Relaxed structures from a DFT study of Fe on Ga's site next to interstitial H in Ga2O3 (C2/m); at a 6-fold site of Ga

They can include metastable forms, forms that only their symmetry keeps from distorting, and reference structures, such as a clean host or a free molecule. Many lattices were held, and may come from another functional. Learned potentials proposed many of the starting structures, and made any amorphous part.

A supercell with the defect (1 Fe, 31 Ga, 1 H and 48 O atoms, charge +1, net moment 5 μB), relaxed in r2SCAN:
81
Lattice="-7.5171 -1.5199 5.6388 -6.1283 7.5996 -0.0022 -4.7395 -7.5996 -5.6432" pbc="T T T"
O -8.832 -3.045 -5.295
Ga -6.933 -6.075 -4.592
Ga -6.945 -3.054 -4.613
O -5.025 -6.079 -4.272
O -11.159 -1.52 -4.254
Ga -4.031 -4.561 -3.972
Ga -10.159 -3.036 -3.978
Ga -10.159 0 -3.975
O -7.319 -7.604 -3.454
O -7.321 -1.516 -3.463
O -7.317 -4.561 -3.44
O -9.67 -6.08 -2.202
O -9.665 -3.031 -2.207
O -3.584 -1.539 -2.229
O -9.675 0.001 -2.201
O -9.677 3.034 -2.201
Ga -6.836 -4.575 -1.668
Ga -12.959 -3.042 -1.675
Ga -6.926 -1.596 -1.704
Ga -12.971 -0.006 -1.685
Ga -6.93 1.588 -1.705
O -11.951 -4.552 -1.384
O -5.846 -3.041 -1.388
O -11.973 -1.519 -1.363
O -11.968 1.509 -1.388
O -5.849 3.032 -1.388
O -5.952 -0.002 -1.224
Ga -10.047 -4.551 -1.05
Ga -10.069 -1.519 -1.052
Fe -3.801 -0.003 -1.108
Ga -10.042 -7.592 -1.034
Ga -3.933 -3.054 -1.033
Ga -10.072 1.518 -1.046
O -8.164 -4.55 -0.354
O -14.288 -3.043 -0.361
O -14.287 0 -0.358
O -8.163 4.562 -0.357
O -8.178 -1.516 -0.34
O -1.972 0.001 -0.348
O -8.181 1.519 -0.341
H -6.114 -0.001 -0.18
O -10.221 -6.072 0.348
O -10.224 -3.03 0.346
O -16.354 -1.52 0.339
O -4.082 -1.534 0.343
O -4.083 1.531 0.344
O -10.239 -0.002 0.351
O -10.229 3.035 0.352
Ga -14.468 -1.522 1.007
Ga -14.469 1.537 1.029
Ga -8.334 3.043 1.05
Ga -8.321 6.07 1.047
Ga -8.334 -3.038 1.052
Ga -8.384 0.001 1.068
O -6.363 0.003 1.224
O -12.561 -4.572 1.367
O -6.421 -3.031 1.379
O -12.581 -1.526 1.435
O -12.571 1.533 1.366
O -6.419 3.041 1.378
Ga -11.569 -3.053 1.627
Ga -11.59 0.009 1.63
Ga -5.38 -1.547 1.679
Ga -5.382 1.553 1.68
Ga -11.559 3.041 1.666
O -8.709 -4.552 2.205
O -8.68 -1.512 2.216
O -14.839 -0.006 2.175
O -8.68 1.516 2.207
O -8.708 4.557 2.202
O -11.104 0.014 3.407
O -11.071 3.033 3.434
O -11.071 6.09 3.44
Ga -8.159 -1.515 3.979
Ga -8.211 1.531 3.984
Ga -14.349 3.05 3.972
O -7.189 0.019 4.218
O -13.33 4.55 4.261
Ga -11.452 1.526 4.601
Ga -11.43 4.553 4.591
O -9.551 1.509 5.278

A supercell with the defect (1 Fe, 31 Ga, 1 H and 48 O atoms, charge +1, net moment 5 μB), relaxed in HSE06:
81
Lattice="-7.5171 -1.5199 5.6388 -6.1283 7.5996 -0.0022 -4.7395 -7.5996 -5.6432" pbc="T T T"
O -8.829 -3.046 -5.288
Ga -6.926 -6.074 -4.587
Ga -6.942 -3.054 -4.613
O -5.019 -6.08 -4.274
O -11.151 -1.52 -4.261
Ga -4.037 -4.56 -3.978
Ga -10.163 -3.037 -3.982
Ga -10.162 0 -3.977
O -7.292 -7.605 -3.45
O -7.296 -1.517 -3.46
O -7.295 -4.561 -3.439
O -9.694 -6.079 -2.204
O -9.691 -3.032 -2.209
O -3.608 -1.535 -2.227
O -9.699 0.001 -2.202
O -9.702 3.036 -2.206
Ga -6.833 -4.575 -1.667
Ga -12.954 -3.043 -1.672
Ga -6.923 -1.599 -1.702
Ga -12.964 -0.006 -1.68
Ga -6.926 1.592 -1.703
O -11.959 -4.553 -1.378
O -5.853 -3.042 -1.381
O -11.977 -1.521 -1.364
O -11.974 1.511 -1.385
O -5.854 3.034 -1.383
O -5.96 -0.002 -1.216
Ga -10.073 -1.519 -1.054
Fe -3.805 -0.002 -1.09
Ga -10.077 1.521 -1.051
Ga -10.044 -7.591 -1.036
Ga -10.052 -4.55 -1.05
Ga -3.934 -3.052 -1.039
O -8.168 -4.551 -0.363
O -14.292 -3.042 -0.372
O -8.182 -1.518 -0.351
O -14.29 -0.001 -0.368
O -1.974 0.001 -0.36
O -8.185 1.521 -0.354
O -8.164 4.563 -0.365
H -6.123 -0.001 -0.178
O -16.35 -1.52 0.349
O -10.217 -6.072 0.358
O -10.222 -3.031 0.358
O -4.079 -1.532 0.355
O -10.239 -0.001 0.361
O -4.08 1.528 0.356
O -10.226 3.037 0.359
Ga -14.465 -1.523 1.007
Ga -14.465 1.537 1.03
Ga -8.33 3.042 1.049
Ga -8.331 -3.039 1.053
Ga -8.388 0.001 1.068
Ga -8.314 6.068 1.052
O -6.36 0.003 1.219
O -12.556 -4.57 1.362
O -6.415 -3.033 1.374
O -12.574 -1.526 1.419
O -12.564 1.531 1.361
O -6.412 3.04 1.372
Ga -11.573 -3.052 1.629
Ga -11.595 0.008 1.632
Ga -5.388 -1.547 1.675
Ga -5.389 1.553 1.679
Ga -11.564 3.04 1.661
O -8.682 -4.552 2.208
O -8.653 -1.51 2.215
O -14.813 -0.006 2.178
O -8.653 1.514 2.206
O -8.684 4.555 2.203
O -11.129 0.01 3.408
O -11.093 3.033 3.431
O -11.097 6.09 3.435
Ga -8.152 -1.515 3.981
Ga -8.207 1.529 3.985
Ga -14.342 3.053 3.976
O -7.195 0.018 4.23
O -13.334 4.553 4.264
Ga -11.453 1.527 4.596
Ga -11.433 4.553 4.588
O -9.553 1.509 5.27

A supercell with the defect (1 Fe, 31 Ga, 1 H and 48 O atoms, charge +1, net moment 5 μB), relaxed in PBEsol:
81
Lattice="-7.5171 -1.5199 5.6388 -6.1283 7.5996 -0.0022 -4.7395 -7.5996 -5.6432" pbc="T T T"
O -8.834 -3.042 -5.295
Ga -6.934 -6.077 -4.593
Ga -6.947 -3.053 -4.607
O -5.025 -6.079 -4.275
O -11.16 -1.519 -4.254
Ga -4.034 -4.561 -3.971
Ga -10.162 -3.035 -3.978
Ga -10.162 0.001 -3.975
O -7.329 -7.604 -3.454
O -7.326 -1.516 -3.459
O -7.324 -4.562 -3.441
O -9.667 -6.081 -2.2
O -9.661 -3.032 -2.208
O -3.583 -1.538 -2.232
O -9.671 0.001 -2.203
O -9.673 3.036 -2.202
Ga -6.837 -4.571 -1.671
Ga -12.961 -3.041 -1.676
Ga -6.914 -1.582 -1.701
Ga -12.972 -0.004 -1.686
Ga -6.918 1.575 -1.701
O -11.955 -4.551 -1.384
O -5.847 -3.039 -1.389
O -11.977 -1.519 -1.363
O -11.972 1.511 -1.391
O -5.849 3.03 -1.39
O -5.946 -0.002 -1.212
Ga -10.049 -4.55 -1.052
Ga -10.07 -1.52 -1.06
Fe -3.801 -0.002 -1.131
Ga -10.074 1.52 -1.053
Ga -10.044 -7.592 -1.033
Ga -3.935 -3.055 -1.032
O -8.164 -4.55 -0.354
O -14.289 -3.043 -0.359
O -14.288 0.001 -0.356
O -8.162 4.561 -0.359
O -8.178 -1.516 -0.34
O -1.974 0.001 -0.349
O -8.181 1.518 -0.341
H -6.115 0.001 -0.109
O -10.222 -6.072 0.349
O -10.224 -3.029 0.344
O -16.356 -1.52 0.34
O -4.079 -1.539 0.342
O -10.244 -0.003 0.347
O -4.08 1.536 0.343
O -10.229 3.032 0.352
Ga -14.47 -1.522 1.012
Ga -14.47 1.537 1.033
Ga -8.331 3.041 1.05
Ga -8.322 6.071 1.046
Ga -8.329 -3.037 1.051
Ga -8.392 0.001 1.067
O -6.348 0.002 1.204
O -12.561 -4.572 1.367
O -6.416 -3.031 1.38
O -12.581 -1.527 1.437
O -12.57 1.534 1.366
O -6.416 3.04 1.378
Ga -11.57 -3.054 1.621
Ga -11.595 0.009 1.624
Ga -5.367 -1.553 1.681
Ga -5.37 1.56 1.682
Ga -11.559 3.04 1.668
O -8.714 -4.549 2.203
O -8.682 -1.51 2.215
O -14.843 -0.006 2.179
O -8.681 1.513 2.205
O -8.713 4.556 2.2
O -11.103 0.013 3.403
O -11.065 3.032 3.435
O -11.067 6.09 3.442
Ga -8.159 -1.517 3.979
Ga -8.211 1.531 3.983
Ga -14.348 3.046 3.969
O -7.19 0.018 4.21
O -13.333 4.549 4.259
Ga -11.454 1.527 4.602
Ga -11.433 4.552 4.59
O -9.551 1.51 5.277

A supercell with the defect (1 Fe, 31 Ga, 1 H and 48 O atoms, charge +1, net moment 5 μB), relaxed in RPBE:
81
Lattice="-7.5171 -1.5199 5.6388 -6.1283 7.5996 -0.0022 -4.7395 -7.5996 -5.6432" pbc="T T T"
O -8.845 -3.044 -5.308
Ga -6.943 -6.077 -4.585
Ga -6.955 -3.055 -4.602
O -5.03 -6.079 -4.265
O -11.168 -1.52 -4.231
Ga -4.025 -4.562 -3.966
Ga -10.155 -3.037 -3.974
Ga -10.154 0 -3.971
O -7.378 -1.515 -3.458
O -7.376 -7.604 -3.449
O -7.373 -4.562 -3.435
O -9.612 -6.08 -2.205
O -9.61 -3.03 -2.213
O -3.53 -1.546 -2.239
O -9.621 0.001 -2.207
O -9.622 3.033 -2.206
Ga -6.842 -4.574 -1.673
Ga -12.966 -3.041 -1.681
Ga -6.934 -1.593 -1.708
Ga -12.979 -0.005 -1.691
Ga -6.939 1.585 -1.709
O -11.946 -4.551 -1.399
O -5.84 -3.039 -1.404
O -11.972 -1.518 -1.364
O -11.964 1.509 -1.407
O -5.843 3.029 -1.405
O -5.941 -0.002 -1.227
Ga -10.039 -4.55 -1.06
Ga -10.061 -1.518 -1.064
Fe -3.786 -0.002 -1.138
Ga -10.065 1.518 -1.055
Ga -10.034 -7.591 -1.042
Ga -3.927 -3.055 -1.04
O -8.153 -4.548 -0.34
O -14.276 -3.044 -0.346
O -8.168 -1.516 -0.324
O -14.274 0.001 -0.342
O -1.959 0.001 -0.336
O -8.171 1.518 -0.326
O -8.151 4.561 -0.344
H -6.104 0 -0.177
O -10.233 -6.071 0.335
O -10.235 -3.029 0.332
O -16.367 -1.52 0.325
O -4.091 -1.532 0.326
O -10.25 -0.004 0.337
O -4.092 1.529 0.328
O -10.241 3.034 0.34
Ga -14.477 -1.522 1.016
Ga -14.478 1.538 1.039
Ga -8.34 -3.036 1.063
Ga -8.388 0 1.083
Ga -8.341 3.042 1.059
Ga -8.331 6.071 1.052
O -6.364 0.002 1.229
O -12.568 -4.574 1.383
O -6.425 -3.028 1.397
O -12.577 1.535 1.38
O -6.424 3.038 1.394
O -12.593 -1.527 1.482
Ga -11.565 -3.055 1.625
Ga -11.587 0.01 1.627
Ga -5.366 -1.546 1.683
Ga -5.37 1.553 1.685
Ga -11.554 3.043 1.672
O -8.763 -4.55 2.211
O -8.74 -1.514 2.225
O -14.897 -0.006 2.179
O -8.737 1.517 2.213
O -8.764 4.558 2.206
O -11.049 0.02 3.395
O -11.016 3.032 3.429
O -11.012 6.09 3.437
Ga -8.16 -1.516 3.975
Ga -8.218 1.532 3.98
Ga -14.354 3.048 3.968
O -7.179 0.02 4.181
O -13.325 4.548 4.249
Ga -11.447 1.526 4.593
Ga -11.421 4.553 4.581
O -9.541 1.508 5.291
